Relaxed crystal structures

Al2HfO5 (Pbam), relaxed in r2SCAN:
{"group": "Pbam", "cell": {"a": 6.926, "b": 8.059, "c": 5.495}, "sites": [["Hf", "4g", 0.1401, 0.1719, 0], ["Al", "4f", 0, 0.5, 0.2562], ["Al", "4h", 0.3831, 0.3517, 0.5], ["O", "4e", 0, 0, 0.2686], ["O", "4g", 0.1662, 0.4346, 0], ["O", "4h", 0.148, 0.4166, 0.5], ["O", "8i", 0.378, 0.2073, 0.2385]]}
